Relaxed structures from a DFT study of interstitial H next to interstitial O in InGaZnO4 (P2/m); Ga and Zn ordered in rows

They can include metastable forms, forms that only their symmetry keeps from distorting, and reference structures, such as a clean host or a free molecule. Many lattices were held, and may come from another functional. Learned potentials proposed many of the starting structures, and made any amorphous part.

A supercell with the defect (12 Ga, 1 H, 12 In, 49 O and 12 Zn atoms, charge +1), relaxed in r2SCAN:
86
Lattice="1.6403 4.7527 -8.5799 1.5974 -6.6892 -8.6074 -9.9304 5.6838 -0.0275" pbc="T T T"
Ga -1.725 0.895 -17.161
O -0.109 -0.083 -16.9
O -4.997 2.852 -16.879
O -1.78 0.882 -15.02
O -6.629 3.77 -14.944
Ga -5.009 2.795 -14.76
Zn -0.079 -0.061 -14.675
O -6.487 5.662 -12.852
O -3.388 -0.038 -12.779
O -4.961 2.744 -12.826
O 1.626 -2.841 -12.653
O -0.072 -0.064 -12.669
O -1.644 2.823 -12.634
In 1.66 1.008 -12.065
In -0.166 -1.995 -11.783
In -6.561 3.732 -11.788
In -3.316 3.758 -11.658
In -4.992 0.904 -11.585
In -1.686 0.906 -11.609
O -0.135 -3.87 -10.679
O -4.967 4.665 -10.651
O -7.797 5.124 -10.698
O -1.774 -1.032 -10.648
O -3.349 1.859 -10.614
O -6.712 7.572 -10.646
O -5.014 -0.998 -10.499
O -6.672 1.898 -10.525
O 0.024 1.868 -10.545
O -1.687 4.747 -10.491
O 1.034 -1.312 -10.1
H 1.787 0.71 -9.526
Zn -0.092 -3.873 -8.752
Zn -1.714 -1.015 -8.676
Zn -5.028 4.711 -8.685
Zn -6.521 7.642 -8.664
Zn 1.575 -6.669 -8.612
Ga -5.008 -0.988 -8.561
O 1.586 0.825 -8.564
Ga -6.67 1.868 -8.584
Zn -3.346 1.863 -8.636
Ga -0.093 1.896 -8.62
Ga -1.709 4.725 -8.557
O -3.414 -1.983 -8.371
O -5.061 0.89 -8.408
O -6.728 3.746 -8.356
O -0.09 3.76 -8.363
Ga 1.52 -1.157 -8.27
O -1.636 0.919 -8.296
O -3.313 3.806 -8.256
O -4.915 6.635 -8.292
O -8.329 0.978 -8.247
O -0.137 -2.058 -8.039
O -5.053 -1.01 -6.455
O 0.008 1.82 -6.501
O -6.659 1.862 -6.49
O -3.266 1.894 -6.355
O -8.385 4.738 -6.393
O -1.711 4.682 -6.395
O -6.609 7.584 -6.412
O -1.7 -0.912 -6.283
O -4.958 4.765 -6.332
Ga -8.259 0.921 -6.184
Ga -3.345 3.781 -6.167
Ga -0.115 -1.902 -6.07
Zn -4.982 0.923 -6.053
Ga -1.647 0.948 -6.114
Ga -4.972 6.636 -6.102
O 0.022 -3.808 -5.985
Zn -3.367 -1.94 -6.033
Zn -6.629 3.765 -5.997
Zn 0 3.771 -6.045
Zn -8.27 6.657 -5.899
O -0.019 -1.755 -4.166
O -1.632 0.971 -4.179
O -3.396 3.755 -4.224
O -4.963 0.924 -4.087
O -6.65 3.796 -4.044
O -8.248 6.669 -3.989
In -3.342 1.863 -3.093
In -5.002 4.736 -3.054
In -1.676 -0.936 -2.998
In -6.622 1.869 -3.008
In -0.005 1.932 -2.997
In -8.286 4.757 -2.963
O -0.044 0.031 -1.971
O -4.956 2.827 -1.916

A supercell with the defect (12 Ga, 1 H, 12 In, 49 O and 12 Zn atoms, charge +1), relaxed in HSE06:
86
Lattice="1.6403 4.7527 -8.5799 1.5974 -6.6892 -8.6074 -9.9304 5.6838 -0.0275" pbc="T T T"
Ga -1.731 0.892 -17.171
O -0.122 -0.09 -16.913
O -4.992 2.853 -16.883
O -1.784 0.88 -15.014
O -6.621 3.771 -14.937
Ga -5.005 2.797 -14.753
Zn -0.083 -0.061 -14.664
O -3.388 -0.039 -12.771
O -4.965 2.748 -12.819
O -6.497 5.664 -12.848
O -0.063 -0.062 -12.651
O 1.625 -2.839 -12.635
O -1.646 2.823 -12.624
In 1.665 1.008 -12.054
In -0.166 -1.995 -11.772
In -6.56 3.734 -11.786
In -3.315 3.759 -11.657
In -4.993 0.904 -11.59
In -1.685 0.907 -11.609
O -0.132 -3.873 -10.682
O -1.775 -1.029 -10.657
O -4.967 4.669 -10.664
O -7.806 5.115 -10.7
O -6.707 7.575 -10.657
O -3.352 1.859 -10.627
O -5.016 -0.997 -10.508
O -6.669 1.894 -10.531
O 0.016 1.875 -10.546
O -1.684 4.746 -10.5
O 1.046 -1.298 -10.103
H 1.775 0.715 -9.524
Zn -0.094 -3.875 -8.748
Zn -1.717 -1.014 -8.681
Zn -5.024 4.712 -8.693
Zn -6.519 7.644 -8.671
Ga -5.012 -0.991 -8.571
O 1.575 0.826 -8.567
Ga -6.673 1.861 -8.591
Zn -3.349 1.864 -8.643
Ga -0.106 1.9 -8.627
Ga -1.712 4.725 -8.568
O -3.423 -1.989 -8.381
O -5.067 0.883 -8.412
O -6.732 3.734 -8.362
O -0.1 3.757 -8.369
Ga 1.522 -1.163 -8.273
O -1.637 0.923 -8.302
O -8.322 0.973 -8.254
O -3.306 3.808 -8.259
O -4.912 6.638 -8.299
O -0.132 -2.052 -8.042
O -5.056 -1.015 -6.451
O -0.004 1.821 -6.491
O -6.666 1.858 -6.485
O -8.384 4.735 -6.401
O -1.714 4.682 -6.387
O -6.598 7.589 -6.398
O -1.689 -0.907 -6.274
O -3.259 1.901 -6.344
O -4.944 4.77 -6.323
Ga -8.258 0.92 -6.179
Ga -3.338 3.783 -6.157
Ga -0.11 -1.903 -6.071
Ga -1.648 0.95 -6.102
Ga -4.967 6.638 -6.09
O 0.027 -3.807 -6.001
Zn -3.366 -1.939 -6.027
Zn -4.983 0.921 -6.047
Zn -6.622 3.764 -5.994
Zn -0.002 3.775 -6.033
Zn -8.273 6.659 -5.899
O -0.019 -1.768 -4.167
O -1.636 0.971 -4.17
O -3.389 3.757 -4.212
O -4.96 0.925 -4.076
O -6.646 3.799 -4.037
O -8.251 6.67 -3.984
In -3.341 1.864 -3.088
In -5.001 4.737 -3.052
In -1.676 -0.937 -3.005
In -6.623 1.869 -3.016
In -0.005 1.931 -2.996
In -8.284 4.757 -2.97
O -0.043 0.025 -1.988
O -4.959 2.827 -1.925
Zn -0.022 0.015 -0.016

A supercell with the defect (12 Ga, 1 H, 12 In, 49 O and 12 Zn atoms, charge +1), relaxed in PBEsol:
86
Lattice="1.6403 4.7527 -8.5799 1.5974 -6.6892 -8.6074 -9.9304 5.6838 -0.0275" pbc="T T T"
Ga -1.727 0.897 -17.162
O -0.107 -0.083 -16.896
O -4.999 2.852 -16.878
O -1.779 0.885 -15.021
O -6.634 3.768 -14.947
Ga -5.01 2.795 -14.757
Zn -0.083 -0.063 -14.677
O -3.387 -0.037 -12.776
O -4.961 2.746 -12.823
O -6.488 5.659 -12.85
O 1.625 -2.839 -12.653
O -0.078 -0.068 -12.674
O -1.646 2.825 -12.638
In 1.657 1.009 -12.076
In -0.168 -1.995 -11.78
In -6.563 3.736 -11.785
In -3.318 3.76 -11.657
In -4.993 0.906 -11.584
In -1.688 0.908 -11.61
O -0.134 -3.869 -10.677
O -7.802 5.139 -10.689
O -1.772 -1.03 -10.643
O -3.35 1.862 -10.611
O 0.021 1.868 -10.555
O -4.97 4.668 -10.647
O -6.712 7.568 -10.644
O -5.014 -0.996 -10.5
O -6.675 1.9 -10.526
O -1.689 4.749 -10.493
O 1.038 -1.307 -10.098
H -8.113 6.362 -9.584
Zn -0.093 -3.876 -8.754
Zn -1.712 -1.014 -8.674
Zn -5.024 4.714 -8.683
Zn -6.525 7.643 -8.66
Zn 1.573 -6.67 -8.612
Ga -5.009 -0.987 -8.562
O 1.597 0.825 -8.576
Ga -6.672 1.868 -8.585
Zn -3.343 1.864 -8.636
Ga -0.085 1.889 -8.631
Ga -1.706 4.722 -8.558
O -3.412 -1.98 -8.367
O -5.058 0.893 -8.405
O -6.722 3.746 -8.351
O -0.086 3.754 -8.364
Ga 1.522 -1.157 -8.267
O -1.635 0.919 -8.295
O -3.314 3.806 -8.256
O -4.917 6.636 -8.288
O -8.333 0.976 -8.245
O -0.137 -2.063 -8.04
O -5.053 -1.009 -6.454
O 0.013 1.819 -6.501
O -6.66 1.862 -6.489
O -3.269 1.892 -6.358
O -8.382 4.739 -6.39
O -1.706 4.68 -6.399
O -6.613 7.583 -6.412
O -1.702 -0.912 -6.29
O -4.958 4.764 -6.334
Ga -8.261 0.92 -6.181
Ga -3.343 3.781 -6.166
Ga -0.116 -1.901 -6.068
Zn -4.984 0.922 -6.053
Ga -1.646 0.949 -6.116
Ga -4.972 6.637 -6.1
O 0.017 -3.809 -5.973
Zn -3.369 -1.939 -6.033
Zn -6.628 3.764 -5.996
Zn -0.001 3.766 -6.044
Zn -8.271 6.657 -5.896
O -0.018 -1.748 -4.165
O -1.633 0.972 -4.179
O -3.396 3.755 -4.223
O -4.967 0.926 -4.089
O -6.651 3.797 -4.045
O -8.249 6.668 -3.987
In -3.343 1.863 -3.094
In -5.002 4.738 -3.053
In -1.678 -0.935 -2.998
In -6.623 1.872 -3.006
In -0.005 1.932 -2.999
In -8.285 4.755 -2.958
O -0.045 0.031 -1.969
O -4.955 2.829 -1.917

A supercell with the defect (12 Ga, 1 H, 12 In, 49 O and 12 Zn atoms, charge +1), relaxed in RPBE:
86
Lattice="1.6403 4.7527 -8.5799 1.5974 -6.6892 -8.6074 -9.9304 5.6838 -0.0275" pbc="T T T"
Ga -1.725 0.897 -17.163
O -0.106 -0.085 -16.897
O -5.003 2.858 -16.886
O -1.779 0.883 -15.016
O -6.636 3.769 -14.938
Ga -5.012 2.795 -14.756
Zn -0.075 -0.061 -14.684
O -3.388 -0.033 -12.775
O -4.955 2.737 -12.825
O -6.48 5.661 -12.847
O 1.628 -2.841 -12.662
O -0.075 -0.063 -12.679
O -1.638 2.822 -12.64
In 1.659 1.011 -12.066
In -0.169 -1.996 -11.805
In -6.563 3.733 -11.792
In -3.315 3.758 -11.666
In -4.991 0.907 -11.573
In -1.685 0.906 -11.608
O -0.139 -3.864 -10.684
O -7.79 5.133 -10.675
O -1.77 -1.036 -10.65
O -3.343 1.865 -10.607
O 0.036 1.861 -10.557
O -4.967 4.659 -10.646
O -6.723 7.568 -10.637
O -5.01 -0.999 -10.495
O -6.676 1.904 -10.526
O -1.691 4.75 -10.494
O 1.027 -1.32 -10.104
H -8.122 6.367 -9.56
Zn -0.093 -3.876 -8.759
Zn -1.708 -1.017 -8.683
Zn -5.033 4.712 -8.683
Zn -6.529 7.643 -8.654
Zn 1.569 -6.665 -8.606
Ga -5.008 -0.987 -8.559
O 1.598 0.823 -8.564
Ga -6.672 1.87 -8.588
Zn -3.341 1.863 -8.632
Ga -0.084 1.89 -8.634
Ga -1.71 4.722 -8.562
O -3.409 -1.979 -8.366
O -5.058 0.894 -8.413
O -6.727 3.748 -8.355
O -0.088 3.756 -8.369
Ga 1.515 -1.164 -8.267
O -1.632 0.916 -8.306
O -8.333 0.98 -8.25
O -3.317 3.807 -8.262
O -4.915 6.635 -8.3
O -0.146 -2.067 -8.035
O 0.017 1.816 -6.505
O -6.658 1.865 -6.488
O -5.054 -1.007 -6.446
O -3.267 1.891 -6.358
O -8.384 4.738 -6.382
O -1.708 4.678 -6.387
O -6.613 7.582 -6.42
O -1.705 -0.909 -6.285
O -4.966 4.765 -6.335
Ga -8.259 0.923 -6.18
Ga -3.349 3.782 -6.172
Ga -0.12 -1.899 -6.061
Zn -4.983 0.926 -6.055
Ga -1.642 0.951 -6.116
Ga -4.972 6.638 -6.097
O 0.02 -3.808 -5.974
Zn -3.368 -1.94 -6.035
Zn -6.636 3.766 -5.991
Zn -0.001 3.76 -6.049
Zn -8.266 6.655 -5.894
O -0.014 -1.738 -4.16
O -1.628 0.975 -4.181
O -3.409 3.75 -4.232
O -4.973 0.927 -4.091
O -6.658 3.794 -4.04
O -8.245 6.67 -3.984
In -3.344 1.861 -3.102
In -5.005 4.737 -3.058
In -1.677 -0.933 -2.995
In -6.625 1.871 -2.99
In -0.005 1.935 -2.998
In -8.287 4.759 -2.948
O -0.048 0.038 -1.963
O -4.95 2.83 -1.916
